Relaxed surfaces of ZnGa3ON3 (Pmn21)

Miller indices refer to the conventional cell with roughly a = 3.2 Å, b = 11.1 Å, c = 5.2 Å. A slab's termination, or an adsorbate's site, needn't be the most stable one. Unless it was free, the lattice is the bulk crystal's, which may come from another functional.

A (120) slab (24 Ga, 24 N, 8 O and 8 Zn atoms), relaxed in r2SCAN:
64
Lattice="5.1926 0 0 0 12.7947 0 0 0 23.2171" pbc="T T F"
N 0.681 4.395 7.027
N 0.673 7.582 7.014
N 0.644 10.752 6.969
O 0.59 1.278 7.093
Zn 2.454 1.253 7.298
Ga 2.474 4.406 7.298
Ga 2.463 7.592 7.274
Ga 2.408 10.736 7.276
Zn 0.004 12.365 7.736
Ga 0.053 5.994 7.817
Ga 0.047 9.178 7.817
N 3.296 2.845 7.95
Ga 0.018 2.859 7.882
N 3.295 6.012 7.91
N 3.291 9.192 7.919
O 3.183 12.329 7.851
N 0.667 9.159 9.733
N 0.678 2.803 9.767
Ga 2.624 2.815 9.821
N 0.671 5.99 9.752
Ga 2.614 6.002 9.814
Ga 2.575 9.15 9.795
Zn 2.583 12.45 9.849
O 0.581 12.483 9.805
O 3.177 10.731 10.642
Zn 0.02 10.766 10.613
Ga 0.005 1.259 10.692
N 3.278 1.252 10.718
Ga 0.045 4.411 10.663
N 3.278 4.423 10.698
Ga 0.046 7.593 10.654
N 3.279 7.604 10.691
N 0.683 1.216 12.526
N 0.682 4.398 12.519
N 0.682 7.569 12.499
Ga 2.602 7.561 12.526
Ga 2.642 1.228 12.563
Ga 2.641 4.41 12.554
Zn 2.617 10.849 12.604
O 0.581 10.885 12.575
Ga 0.018 2.819 13.404
Ga 0.028 6.005 13.396
O 3.177 9.133 13.412
Zn 5.18 9.165 13.368
Ga 5.171 12.466 13.422
N 3.268 2.831 13.465
N 3.274 6.018 13.45
N 3.263 12.457 13.484
N 0.699 2.809 15.307
N 0.699 5.976 15.267
Ga 2.614 5.961 15.335
N 0.694 12.424 15.298
Ga 2.65 2.826 15.4
O 0.587 9.287 15.366
Ga 2.643 12.437 15.4
Zn 2.6 9.25 15.481
Ga 5.06 1.229 15.944
Ga 5.07 4.415 15.919
Zn 5.051 7.568 15.919
Ga 5.005 10.88 15.942
O 3.186 7.543 16.124
N 3.269 1.239 16.203
N 3.277 4.426 16.19
N 3.241 10.863 16.248

A (010) slab (6 Ga, 6 N, 2 O and 2 Zn atoms), relaxed in r2SCAN with the first 8 atoms held:
16
Lattice="3.1889 0 0 0 5.1926 0 0 0 23.2228" pbc="T T F"
N 1.594 3.253 9.887
Ga 1.594 5.172 9.897
N 0 0.658 10.759
Ga 0 2.614 10.772
Ga 0 0.014 12.611
N 0 3.252 12.623
N 1.594 0.655 13.516
Ga 1.594 2.611 13.528
O 0 3.12 6.995
Zn 0 4.93 7.305
O 1.594 0.567 8.039
Zn 1.594 2.598 7.966
N 1.594 3.291 15.417
Ga 1.594 0.051 15.453
Ga 0 2.468 16.038
N 0 0.671 16.248

A (123) slab (42 Ga, 42 N, 14 O and 14 Zn atoms), relaxed in r2SCAN with the first 60 atoms held:
112
Lattice="10.885 0 0 -5.2797 11.5015 0 0 0 27.0977" pbc="T T F"
O 4.472 1.007 11.127
Ga 4.194 2.897 11.114
Ga 5.612 5.708 11.128
Ga -3.87 8.566 11.127
Zn -2.479 11.404 11.096
N 5.919 3.772 11.184
N 7.319 6.632 11.178
N -2.164 9.472 11.169
Ga 1.554 9.419 11.326
Zn 8.243 0.904 11.371
Ga -1.23 3.732 11.378
Ga 0.17 6.592 11.371
O 1.832 11.038 12.301
N 8.559 2.528 12.42
N -0.926 5.369 12.408
N 0.477 8.229 12.407
O 1.669 0.605 12.594
Ga 1.391 2.495 12.581
Ga 2.809 5.305 12.595
N 4.517 6.23 12.645
Ga 4.212 8.164 12.594
N 5.919 9.07 12.636
Zn 5.603 11.002 12.564
N 3.117 3.369 12.651
Zn 5.44 0.502 12.838
Ga 6.852 3.33 12.845
Ga -2.633 6.19 12.838
Ga -1.248 9.016 12.793
O -0.97 10.636 13.768
N 5.756 2.126 13.887
N 7.156 4.967 13.875
N -2.326 7.826 13.874
Ga 9.474 2.092 14.048
Zn 2.801 10.6 14.031
O 9.752 0.202 14.061
N 0.314 2.967 14.118
Ga 0.007 4.903 14.062
N 1.714 5.828 14.112
Ga 1.41 7.761 14.061
N 3.116 8.668 14.104
Zn 2.638 0.099 14.305
Ga 4.049 2.927 14.312
Ga 5.449 5.787 14.305
Ga 6.834 8.614 14.26
O -3.773 10.233 15.235
N 4.354 4.564 15.342
N 5.757 7.424 15.341
N 2.953 1.723 15.354
Ga 6.671 1.69 15.515
Ga 8.089 4.5 15.529
Ga -1.393 7.359 15.528
Zn -0.002 10.197 15.498
O 1.669 11.301 15.528
N 8.396 2.564 15.585
N -1.089 5.425 15.579
N 0.313 8.265 15.571
Ga 4.031 8.212 15.727
Ga 1.247 2.525 15.779
Ga 2.647 5.385 15.772
Zn 5.44 11.198 15.772
Zn 5.607 2.159 7.464
O 4.665 0.682 7.831
N 6.167 3.811 7.955
Zn 3.153 1.454 8.674
Ga 4.652 4.553 8.679
O 1.846 0.383 9.441
N 3.275 3.337 9.365
Zn 5.764 0.246 9.496
N 4.689 6.201 9.489
Ga 7.104 3.271 9.594
O 7.235 1.437 9.737
N -0.77 7.02 9.717
N 8.731 4.162 9.778
N 0.574 9.9 9.792
Ga -2.255 5.966 9.876
Ga -0.881 8.842 9.861
Zn 0.275 1.126 10.132
Ga 1.721 4.056 10.11
Ga 3.181 6.993 10.15
N 0.482 2.94 10.929
N 1.863 5.765 10.902
O 9.926 0.06 10.992
N 3.211 8.578 11.03
O 4.42 9.77 16.672
N 1.544 4.17 16.849
N 2.932 7.049 16.848
N 0.118 1.308 16.869
O -1.178 10.889 16.897
Ga 4.019 1.226 17.017
N 5.634 2.179 17.023
Ga 5.312 4.002 17.035
Ga 6.701 6.956 16.963
Zn -2.732 9.831 17.004
Ga 9.462 2.332 17.115
N 6.979 5.034 17.066
Ga 1.137 7.596 17.097
N -2.495 7.875 17.078
Ga -0.138 4.97 17.342
Ga 1.343 0.782 18.214
Ga 4.026 6.396 18.247
Zn 5.451 9.366 18.173
Ga 2.729 3.542 18.262
N -1.269 3.718 18.324
N 0.172 6.634 18.339
N 2.844 1.737 18.543
O -3.969 10.499 18.487
N 4.201 4.62 18.559
Ga 8.091 4.705 18.589
Ga -1.569 7.188 18.59
N 5.544 7.47 18.557
N -2.67 6.186 19.758
Ga 6.55 6.922 20.091

A (160) slab (42 Ga, 42 N, 14 O and 14 Zn atoms), relaxed in r2SCAN:
112
Lattice="5.1926 0 0 0 22.1157 0 0 0 23.6945" pbc="T T F"
N 0.692 12.67 7.02
N 0.67 18.243 6.972
O 3.145 21.817 6.954
O 0.608 1.634 7.149
N 3.293 5.291 7.07
N 0.697 7.144 7.057
N 3.296 10.818 7.059
N 3.304 16.384 7.09
Ga 2.499 12.476 7.246
Ga 2.446 17.999 7.231
Zn 4.969 22.059 7.221
Zn 2.496 1.452 7.297
Ga 5.104 5.483 7.276
Ga 2.506 6.953 7.277
Ga 5.109 11.005 7.257
Ga 5.112 16.582 7.289
Ga 2.598 15.39 8.543
Zn 5.189 19.16 8.543
N 0.685 4.369 8.637
Ga 2.637 4.354 8.612
Ga 0.038 8.08 8.597
N 3.278 8.07 8.642
N 0.681 9.899 8.624
Ga 2.63 9.888 8.594
Ga 0.035 13.607 8.572
N 3.276 13.593 8.625
N 0.683 15.417 8.591
O 3.176 19.106 8.578
N 3.279 2.548 8.692
Ga 0.004 2.567 8.669
O 0.571 21.043 8.719
Zn 2.596 21.009 8.654
N 3.268 5.305 10.248
N 0.669 7.153 10.231
Ga 0.031 10.84 10.249
N 3.267 10.827 10.242
Ga 2.588 12.644 10.204
N 0.667 12.67 10.187
Zn 0.004 16.342 10.215
O 3.168 16.3 10.173
N 0.675 1.63 10.253
Ga 2.63 1.626 10.279
Ga 0.032 5.314 10.257
Ga 2.624 7.142 10.256
Zn 2.602 18.224 10.31
O 0.572 18.265 10.314
N 3.265 21.916 10.291
Ga 5.184 21.936 10.32
N 0.677 4.383 11.828
Ga 2.632 4.39 11.839
Ga 0.036 8.074 11.833
N 3.272 8.08 11.842
N 0.674 9.899 11.801
Ga 2.594 9.895 11.796
Zn 0.016 13.577 11.792
O 3.174 13.559 11.766
Ga 0.036 2.552 11.856
N 3.274 2.559 11.867
O 0.578 15.5 11.929
Zn 2.612 15.481 11.903
N 3.27 19.159 11.894
Ga 5.19 19.163 11.899
N 0.676 20.978 11.852
Ga 2.632 20.984 11.862
N 0.671 1.638 13.446
Ga 2.629 1.628 13.438
Ga 0.034 5.316 13.416
N 3.271 5.312 13.442
N 0.669 7.142 13.403
Ga 2.588 7.122 13.375
Zn 0.005 10.834 13.385
O 3.168 10.793 13.381
Ga 2.627 18.218 13.446
Ga 0.028 21.916 13.438
Zn 2.601 12.716 13.48
O 0.571 12.758 13.521
N 3.263 16.388 13.507
Ga 5.184 16.414 13.491
N 0.671 18.231 13.452
N 3.265 21.905 13.464
N 0.683 4.394 15.002
Ga 2.6 4.375 15.026
Zn 0 8.049 15.04
O 3.168 8.015 14.975
Ga 0.041 2.588 15.083
N 3.281 2.574 15.057
O 0.579 9.952 15.116
N 3.279 13.641 15.104
N 0.68 15.465 15.069
Ga 2.632 15.451 15.123
Ga 0.034 19.17 15.101
N 3.277 19.159 15.071
N 0.682 20.988 15.052
Ga 2.635 20.978 15.097
Zn 2.593 9.898 15.152
Ga 0.001 13.668 15.152
Ga 2.508 1.46 16.418
Zn 5.092 5.491 16.397
Ga 2.516 12.476 16.405
Ga 5.095 16.582 16.449
Ga 2.513 18.053 16.438
Ga 5.103 22.105 16.418
O 3.204 5.308 16.545
Zn 2.373 7 16.474
Ga 5.042 11.059 16.463
N 0.697 1.652 16.625
N 0.708 12.674 16.604
N 0.699 18.24 16.636
N 3.293 21.914 16.638
O 0.549 7.241 16.741
N 3.266 10.815 16.723
N 3.288 16.388 16.675

A (123) slab (42 Ga, 42 N, 14 O and 14 Zn atoms), relaxed in r2SCAN with the first 44 atoms held:
112
Lattice="10.885 0 0 -5.2797 11.5015 0 0 0 24.1034" pbc="T T F"
O 1.669 0.605 10.091
Ga 1.391 2.495 10.078
N 3.117 3.369 10.149
Ga 2.809 5.305 10.093
N 4.517 6.23 10.142
Ga 4.212 8.164 10.091
N 5.919 9.07 10.134
Zn 5.603 11.002 10.061
Zn 5.44 0.502 10.335
Ga 6.852 3.33 10.342
Ga -2.633 6.19 10.335
Ga -1.248 9.016 10.29
O -0.97 10.636 11.265
N 5.756 2.126 11.384
N 7.156 4.967 11.373
N -2.326 7.826 11.371
Ga 9.474 2.092 11.545
Zn 2.801 10.6 11.528
O 9.752 0.202 11.558
N 0.314 2.967 11.616
Ga 0.007 4.903 11.56
N 1.714 5.828 11.609
Ga 1.41 7.761 11.558
N 3.116 8.668 11.601
Zn 2.638 0.099 11.802
Ga 4.049 2.927 11.809
Ga 5.449 5.787 11.802
Ga 6.834 8.614 11.757
O -3.773 10.233 12.732
N 4.354 4.564 12.84
N 5.757 7.424 12.838
N 2.953 1.723 12.851
Ga 6.671 1.69 13.012
Ga 8.089 4.5 13.027
Ga -1.393 7.359 13.025
Zn -0.002 10.197 12.995
O 1.669 11.301 13.025
N 8.396 2.564 13.083
N -1.089 5.425 13.076
N 0.313 8.265 13.068
Ga 4.031 8.212 13.224
Ga 1.247 2.525 13.276
Ga 2.647 5.385 13.269
Zn 5.44 11.198 13.269
N 3.611 4.061 7.022
N 4.282 5.428 7.018
O 7.178 1.474 7.149
N 0.638 9.905 7.123
Zn 5.772 0.246 7.246
N 8.735 4.218 7.162
N -0.805 7.056 7.18
N -4.544 10.132 7.199
Ga -0.864 8.884 7.329
Ga 7.213 3.251 7.394
Ga -2.323 6.049 7.373
Ga 1.81 4.053 7.6
Ga 3.12 6.778 7.6
Ga 4.571 9.833 7.603
Zn 0.471 0.71 7.672
N 0.59 2.715 8.261
N 3.32 8.571 8.281
O 4.406 1.12 8.485
Ga 5.571 5.678 8.549
N 1.758 5.768 8.453
N 7.187 6.763 8.513
Ga -3.865 8.772 8.528
O 4.393 11.489 8.458
Ga 4.242 3.009 8.558
N -2.108 9.511 8.649
N 5.969 3.791 8.703
Ga 1.541 9.417 8.721
Ga -1.174 3.668 8.752
Ga 0.103 6.613 8.833
Zn -2.323 11.391 8.77
Zn 8.095 0.959 8.889
N -0.936 5.321 9.841
O 1.785 11.001 9.768
N 8.583 2.558 9.88
N 0.495 8.23 9.865
O 4.297 9.837 14.153
N 0.112 1.349 14.285
N 1.524 4.169 14.284
N 2.958 7.013 14.284
Ga 3.88 1.271 14.525
Ga 5.259 4.104 14.539
N 6.96 5.031 14.535
N -2.506 7.823 14.538
O -1.089 10.919 14.538
N 5.574 2.169 14.557
Ga 6.679 6.962 14.56
Ga 1.261 7.791 14.738
Ga -0.175 5.01 14.829
Zn 2.673 10.807 14.826
Ga 9.337 2.131 14.851
Zn -2.69 9.741 15
O 1.573 9.426 15.594
Ga 1.224 0.848 15.704
Ga 2.651 3.601 15.737
N 8.225 0.897 15.796
N -1.261 3.803 15.758
Ga 4.098 6.452 15.76
N 0.204 6.608 15.783
Zn 5.393 9.301 15.773
N 2.771 1.77 16.029
N 4.138 4.63 16.011
N 5.579 7.47 16.038
Ga -1.319 7.58 16.024
O -4.143 10.586 15.981
Ga 6.818 2.02 16.083
Ga 7.854 4.196 16.065
Zn -0.075 10.086 16.1
O -1.521 9.188 16.821

A (113) slab (42 Ga, 42 N, 14 O and 14 Zn atoms), relaxed in r2SCAN with the first 48 atoms held:
112
Lattice="10.885 0 0 2.8026 11.1956 0 0 0 26.3431" pbc="T T F"
N 3.117 3.333 10.93
Ga 1.391 2.457 10.975
Ga 6.852 3.319 11.128
O 9.915 10.683 11.085
O 1.669 0.585 11.236
Zn 2.801 10.682 11.35
Zn 5.44 0.515 11.491
N 8.559 7.912 11.558
N 3.116 8.776 11.676
Ga 12.295 7.872 11.752
Ga 6.834 8.744 11.838
N 7.156 5.077 11.935
Ga 10.892 5.038 12.128
N 1.714 5.962 12.056
N 5.756 2.262 12.318
Ga 5.449 5.947 12.253
N 11.199 3.126 12.437
Ga 9.474 2.25 12.482
Ga 4.049 3.113 12.635
O 7.112 10.476 12.592
O 9.752 0.378 12.743
Zn 10.883 10.475 12.857
Zn 2.638 0.308 12.998
N 5.757 7.705 13.065
N 11.198 8.57 13.183
Ga 9.492 7.666 13.259
Ga 4.031 8.537 13.345
N 4.354 4.871 13.442
Ga 8.089 4.832 13.635
N 9.796 5.755 13.563
N 2.953 2.056 13.825
Ga 2.647 5.74 13.76
N 8.396 2.92 13.945
Ga 6.671 2.044 13.99
Ga 1.247 2.906 14.142
O 4.309 10.27 14.099
O 6.949 0.172 14.25
Zn 8.08 10.269 14.364
Zn 10.72 0.101 14.506
N 2.954 7.499 14.572
N 8.396 8.363 14.69
Ga 6.689 7.459 14.766
N 1.551 4.664 14.949
Ga 12.114 8.33 14.852
Ga 5.286 4.625 15.143
N 6.994 5.548 15.07
N 11.036 1.849 15.332
Ga 10.729 5.534 15.267
Zn 2.745 1.287 7.446
N 3.335 2.973 7.693
O 4.651 11.038 8.01
Ga 1.806 3.807 8.32
N 8.773 9.16 8.591
Zn 0.292 0.766 8.68
Zn 8.207 10.848 8.774
N 1.89 5.521 8.918
Ga 7.245 8.167 8.95
N 7.353 6.35 9.023
N 11.349 2.671 9.164
Ga 5.859 5.343 9.333
Ga 4.267 2.783 9.396
N 5.957 3.525 9.441
Ga 11.275 6.402 9.482
O 12.766 10.953 9.624
O 4.407 0.86 9.693
Ga 9.796 3.491 9.83
Zn 5.5 10.856 9.817
N 11.369 8.097 10.099
N 5.901 8.974 10.094
Zn 8.441 0.609 10.24
Ga 9.728 8.911 10.287
N 9.952 5.275 10.368
N 4.515 6.16 10.49
Ga 4.324 8.027 10.473
Ga 2.807 5.245 10.616
Ga 8.263 6.158 10.742
N 8.555 2.465 10.769
N 5.58 2.717 15.44
O 6.859 11.17 15.537
Ga 3.829 1.789 15.561
Ga 9.366 2.666 15.649
O 12.387 10.044 15.563
N 11.006 7.298 16.05
Zn 5.328 10.141 15.981
Ga 3.902 7.273 16.205
N 5.588 8.171 16.244
Zn 10.614 10.977 16.186
Ga 9.261 8.226 16.443
N 9.638 4.448 16.457
N 4.171 5.369 16.598
Ga 2.5 4.322 16.723
N 8.22 1.62 16.834
Ga 7.988 5.343 16.858
N 2.805 2.503 16.956
Ga 6.701 2.663 16.974
Ga 1.174 1.57 17.105
O 9.453 9.867 17.066
O 4.059 10.916 17.178
Ga 12.026 6.867 17.547
Zn 13.266 9.981 17.451
N 8.281 7.057 17.6
N 2.678 7.99 17.698
Ga 6.601 7.698 17.798
Ga 10.792 4.039 17.978
N 6.842 4.198 17.987
N 1.385 5.158 18.125
Ga 5.333 5.196 18.12
Ga 9.384 1.223 18.327
N 10.867 2.293 18.477
O 12.142 10.724 18.758
Ga 3.857 7.534 18.955
N 5.474 6.829 19.164

A (011) slab (36 Ga, 36 N, 12 O and 12 Zn atoms), relaxed in r2SCAN with the first 38 atoms held:
96
Lattice="6.3777 0 0 0 12.2471 0 0 0 27.6507" pbc="T T F"
Ga 0 5.444 11.275
Ga 3.189 5.444 11.275
Zn 1.594 10.674 11.673
Zn 4.783 10.674 11.673
O 0 11.886 11.731
O 3.189 11.886 11.731
N 1.594 4.896 12.239
N 4.783 4.896 12.239
Ga 1.594 2.949 12.447
Ga 4.783 2.949 12.447
Ga 0 8.212 12.85
Ga 3.189 8.212 12.85
N 1.594 9.285 13.054
N 4.783 9.285 13.054
N 0 2.419 13.401
N 3.189 2.419 13.401
Zn 0 0.468 13.584
Zn 3.189 0.468 13.584
Ga 1.594 5.714 14.015
Ga 4.783 5.714 14.015
N 0 6.806 14.212
N 3.189 6.806 14.212
O 1.594 11.984 14.552
O 4.783 11.984 14.552
Ga 1.594 10.089 14.795
Ga 4.783 10.089 14.795
Ga 0 3.241 15.134
Ga 3.189 3.241 15.134
N 1.594 4.31 15.384
N 4.783 4.31 15.384
N 0 9.596 15.776
N 3.189 9.596 15.776
Ga 0 7.646 15.978
Ga 3.189 7.646 15.978
Zn 1.594 0.629 16.375
Zn 4.783 0.629 16.375
O 0 1.841 16.434
O 3.189 1.841 16.434
O 3.189 9.602 7.001
O 0 9.704 7.008
Zn 1.566 8.705 7.097
Zn 4.812 8.705 7.097
N 2.427 2.703 7.567
N 3.951 2.703 7.567
Ga 1.707 0.998 7.954
Ga 4.671 0.998 7.954
N 1.579 7.085 8.238
N 4.799 7.086 8.238
Ga 0 6.076 8.336
Ga 3.189 6.143 8.365
N 0 0.396 8.561
N 3.189 0.105 8.731
Zn 0 10.633 8.719
Zn 3.189 10.44 8.758
Ga 1.687 3.503 9.22
Ga 4.691 3.503 9.22
N 0 4.5 9.367
N 3.189 4.676 9.526
O 1.552 9.829 9.796
O 4.825 9.829 9.795
Ga 1.585 7.977 10.094
Ga 4.792 7.977 10.095
Ga 3.189 1.021 10.492
Ga 0 1.07 10.481
N 1.605 2.12 10.645
N 4.773 2.12 10.645
N 0 7.376 10.991
N 3.189 7.412 10.994
N 1.594 7.093 16.92
N 4.783 7.074 16.901
Ga 1.594 5.132 17.172
Ga 4.783 5.116 17.175
Ga 0.003 10.452 17.569
Ga 3.186 10.452 17.57
N 1.594 11.468 17.721
N 4.783 11.479 17.737
N 0.004 4.594 18.096
N 3.185 4.594 18.096
Zn 0.013 2.643 18.418
Zn 3.176 2.642 18.418
Ga 4.783 7.858 18.728
Ga 1.594 7.902 18.772
N 3.194 8.966 18.897
N 6.373 8.966 18.897
O 1.594 1.873 19.14
O 4.783 1.929 19.158
Ga 1.594 0.075 19.552
Ga 4.783 0.152 19.565
Ga 0.005 5.648 19.691
Ga 3.184 5.648 19.691
N 1.594 6.489 20.088
N 4.783 6.474 20.07
N 0.009 11.755 20.385
N 3.18 11.755 20.385
Ga 3.564 9.982 20.509
Ga 6.003 9.981 20.509

A (110) slab (24 Ga, 24 N, 8 O and 8 Zn atoms), relaxed in r2SCAN:
64
Lattice="5.1926 0 0 0 11.5411 0 0 0 25.9435" pbc="T T F"
N 0.69 4.054 6.963
Ga 2.496 4.188 7.23
N 3.289 5.844 7.502
Ga 5.1 5.588 7.652
O 0.589 1.006 7.776
Zn 2.459 1.042 7.985
Ga 0.011 2.724 8.159
N 3.284 2.749 8.213
N 0.649 9.273 8.495
Ga 2.42 9.343 8.794
Zn 0.005 11.037 8.812
O 3.181 11.039 8.932
Ga 2.626 6.274 9.245
N 0.678 6.243 9.282
Ga 0.035 8.02 9.76
N 3.283 8.022 9.821
N 0.672 3.137 10.005
Ga 2.626 3.17 10.045
Ga 0.034 4.9 10.561
N 3.269 4.941 10.554
O 0.577 0.096 10.8
Zn 2.586 0.077 10.852
Ga 0.006 1.845 11.273
N 3.274 1.85 11.29
N 0.67 8.382 11.584
Ga 2.583 8.377 11.618
Zn 0.018 10.175 12.023
O 3.171 10.141 12.052
N 0.675 5.323 12.34
Ga 2.628 5.34 12.34
Ga 0.035 7.095 12.863
N 3.273 7.107 12.882
N 0.677 2.231 13.061
Ga 2.631 2.243 13.081
Ga 0.032 3.998 13.603
N 3.271 4.015 13.604
O 0.575 10.738 13.892
Zn 2.614 10.704 13.921
Ga 5.179 0.962 14.326
N 3.266 0.956 14.359
N 0.678 7.489 14.653
Ga 2.602 7.493 14.67
O 3.173 9.242 15.144
Zn 5.182 9.261 15.091
N 0.672 4.397 15.389
Ga 2.631 4.438 15.383
Ga 0.03 6.168 15.898
N 3.268 6.202 15.939
N 0.687 1.316 16.123
Ga 2.632 1.318 16.184
Ga 0.029 3.064 16.699
N 3.274 3.096 16.662
O 0.585 9.841 17.012
Zn 2.601 9.842 17.132
Ga 5.017 11.537 17.149
N 3.245 0.065 17.449
N 0.687 6.59 17.73
Ga 2.607 6.614 17.784
Zn 5.056 8.296 17.959
O 3.185 8.332 18.167
Ga 2.503 3.75 18.291
N 0.692 3.495 18.442
Ga 5.092 5.15 18.714
N 3.286 5.284 18.98

A (113) slab (42 Ga, 42 N, 14 O and 14 Zn atoms), relaxed in r2SCAN with the first 48 atoms held:
112
Lattice="10.885 0 0 2.8026 11.1956 0 0 0 26.2713" pbc="T T F"
Ga 12.295 7.872 10.925
Ga 6.834 8.744 11.011
N 7.156 5.077 11.108
N 1.714 5.962 11.229
Ga 10.892 5.038 11.302
Ga 5.449 5.947 11.426
N 5.756 2.262 11.491
N 11.199 3.126 11.611
Ga 9.474 2.25 11.656
Ga 4.049 3.113 11.808
O 7.112 10.476 11.766
O 9.752 0.378 11.916
Zn 10.883 10.475 12.031
Zn 2.638 0.308 12.172
N 5.757 7.705 12.239
Ga 9.492 7.666 12.433
N 11.198 8.57 12.356
Ga 4.031 8.537 12.518
N 4.354 4.871 12.615
N 9.796 5.755 12.736
Ga 8.089 4.832 12.809
Ga 2.647 5.74 12.933
N 2.953 2.056 12.998
N 8.396 2.92 13.118
Ga 6.671 2.044 13.163
Ga 1.247 2.906 13.315
O 4.309 10.27 13.273
O 6.949 0.172 13.423
Zn 8.08 10.269 13.538
Zn 10.72 0.101 13.679
N 2.954 7.499 13.746
Ga 6.689 7.459 13.94
N 8.396 8.363 13.863
Ga 12.114 8.33 14.025
N 1.551 4.664 14.122
N 6.994 5.548 14.244
Ga 5.286 4.625 14.316
Ga 10.729 5.534 14.441
N 11.036 1.849 14.506
N 5.594 2.713 14.625
Ga 3.868 1.837 14.67
Ga 9.329 2.699 14.822
O 12.392 10.063 14.78
O 6.949 11.16 14.931
Zn 5.278 10.062 15.045
Zn 10.72 11.09 15.186
N 11.036 7.292 15.253
N 5.593 8.156 15.371
N 2.945 1.861 7.444
Ga 1.681 3.213 7.614
N 8.787 9.07 7.671
Zn 8.299 10.786 7.905
N 1.848 5.086 8.042
Ga 7.184 8.226 8.111
N 7.255 6.401 8.22
Ga 5.764 5.385 8.49
Zn 2.766 0.198 8.636
N 11.153 2.39 8.55
Ga 4.252 2.595 8.584
N 5.845 3.564 8.576
Ga 11.369 6.215 8.586
O 4.798 0.796 9.038
Ga 9.792 3.478 9.015
N 5.853 9.207 9.149
N 11.443 7.961 9.196
Ga 9.771 8.761 9.317
Zn 8.068 0.8 9.522
N 9.929 5.269 9.542
Ga 4.374 8.117 9.591
Ga 2.8 5.164 9.749
N 4.462 6.225 9.661
Ga 8.238 6.149 9.875
N 8.481 2.516 9.974
N 3.127 3.292 10.125
Ga 1.389 2.417 10.17
O 9.991 10.55 10.161
Ga 6.734 3.361 10.262
O 1.729 0.559 10.379
N 8.553 7.922 10.66
Zn 5.476 0.476 10.823
N 3.117 8.807 10.809
Zn 2.99 10.707 10.763
Ga 3.914 7.267 15.453
N 9.612 4.466 15.626
Ga 9.296 8.124 15.599
N 4.176 5.341 15.742
Ga 2.529 4.317 15.91
N 8.181 1.67 15.989
N 2.827 2.47 16.096
Ga 7.965 5.415 16.063
O 9.505 9.91 16.073
Ga 1.157 1.623 16.226
Ga 6.704 2.767 16.173
O 4.11 10.937 16.419
Zn 7.839 10.486 16.587
Ga 12.135 6.845 16.739
N 8.229 7.129 16.761
Zn 13.209 9.844 16.77
N 2.748 7.928 16.88
Ga 10.769 4.048 17.134
N 6.816 4.277 17.168
Ga 6.58 7.914 17.175
N 1.378 5.109 17.276
Ga 5.316 5.332 17.312
Ga 9.365 1.239 17.461
N 10.86 2.282 17.618
O 6.654 9.726 17.769
O 11.942 10.743 17.79
Zn 4.927 10.41 18.149
N 5.385 6.877 18.289
Ga 3.88 7.908 18.437
O 3.768 9.479 19.232

A (133) slab (48 Ga, 48 N, 16 O and 16 Zn atoms), relaxed in r2SCAN with the first 48 atoms held:
128
Lattice="10.885 0 0 -2.4771 11.9939 0 0 0 25.0291" pbc="T T F"
N 4.842 8.506 10.522
N 0.802 10.519 10.53
Ga 8.577 8.442 10.709
Ga 4.538 10.431 10.708
O 4.635 1.326 10.769
N 6.244 11.326 10.861
Zn 8.406 1.258 11.025
Ga -0.923 11.253 11.01
O 10.077 2.35 11.19
N 6.082 4.281 11.253
Zn 2.963 2.218 11.42
Ga 9.799 4.228 11.409
N 0.64 5.087 11.585
N 7.482 7.101 11.589
Ga 4.375 5.024 11.773
Ga 0.332 7.015 11.767
N 2.04 7.927 11.929
N -2 9.94 11.937
Ga 5.775 7.863 12.116
Ga 1.735 9.853 12.115
O 1.832 0.747 12.176
N 3.442 10.747 12.268
Zn 5.603 0.679 12.432
Ga 7.159 10.674 12.416
O 7.275 1.771 12.597
N 3.279 3.702 12.659
Zn 0.161 1.639 12.827
Ga 6.997 3.649 12.816
N 8.722 4.508 12.992
N 4.679 6.523 12.996
Ga 1.572 4.445 13.18
Ga 8.415 6.436 13.174
N -0.763 7.348 13.336
N 6.082 9.361 13.344
Ga 2.972 7.284 13.522
Ga -1.067 9.274 13.521
O 9.915 0.168 13.583
N 0.639 10.168 13.675
Zn 2.801 0.1 13.839
Ga 4.357 10.096 13.823
O 4.472 1.192 14.004
N 0.476 3.123 14.066
Zn 8.243 1.06 14.234
Ga 4.194 3.07 14.222
N 5.919 3.929 14.399
N 1.877 5.944 14.403
Ga 9.655 3.866 14.586
Ga 5.612 5.858 14.58
O 7.627 4.05 6.936
N 9.089 6.815 7.334
N 3.904 6.97 7.326
Ga 7.59 5.734 7.402
Zn 0.232 3.911 7.66
Ga 8.992 8.594 7.731
N -0.441 9.701 7.679
N 5.43 9.66 7.656
Ga 2.135 6.735 7.762
O 10.236 2.393 7.939
N 5.935 10.825 7.86
N 3.394 0.558 8.047
Ga 3.555 9.168 8.047
Ga -0.574 11.498 8.067
Ga 7.132 0.205 8.406
Zn 3.357 2.382 8.359
Zn 8.516 3.282 8.416
O 4.665 3.7 8.424
N 0.881 5.477 8.384
Ga 4.57 5.559 8.5
N 6.334 6.267 8.765
Ga -0.904 6.203 8.941
N 2.099 8.297 8.871
Ga 6.062 8.13 8.974
N 7.723 9.043 9.121
N 3.46 10.969 9.111
O 7.381 1.79 9.253
Ga 0.445 9.075 9.293
Ga 7.391 10.9 9.331
N -1.892 11.893 9.419
Zn 0.281 1.816 9.579
Ga 1.816 11.852 9.569
O 1.954 2.943 9.763
N 8.916 4.808 9.799
Zn 5.708 2.886 9.914
Ga 1.775 4.794 10.057
N 3.457 5.703 10.176
N -0.596 7.676 10.179
Ga 7.219 5.575 10.386
Ga 3.131 7.579 10.427
N 7.33 6.772 14.74
N 3.293 8.784 14.728
Ga 0.165 6.703 14.92
Ga 7.063 8.677 14.955
O 4.675 11.57 14.976
N 8.761 9.599 15.12
Ga 1.566 9.517 15.192
Zn 8.43 11.496 15.29
O 1.635 0.623 15.392
N 8.503 2.568 15.455
Ga 1.389 2.481 15.646
Zn 5.521 0.468 15.706
N 3.11 3.326 15.808
N -0.923 5.358 15.812
Ga 2.845 5.233 16.036
Ga 6.8 3.322 16.107
N 0.504 8.16 16.124
N 4.476 6.261 16.18
O 1.832 11.052 16.248
Ga 8.309 6.146 16.436
Ga 4.11 8.234 16.448
N 5.887 9.026 16.539
Zn 5.797 10.911 16.471
O 9.698 0.078 16.784
Ga 9.642 1.884 16.765
Ga -1.15 9.004 16.761
N 5.747 1.973 16.87
Zn 2.611 0.075 17.118
Ga 3.948 2.131 17.175
N 0.297 2.748 17.227
Ga 0.206 4.594 17.17
N 7.148 4.824 17.193
Ga 1.632 7.345 17.511
N 1.726 5.526 17.588
Ga 5.73 5.906 17.622
N 8.612 7.714 17.55
O -0.292 10.335 17.824
Ga 6.841 8.052 17.919
N 2.939 8.572 17.943
Zn 1.635 9.957 17.918
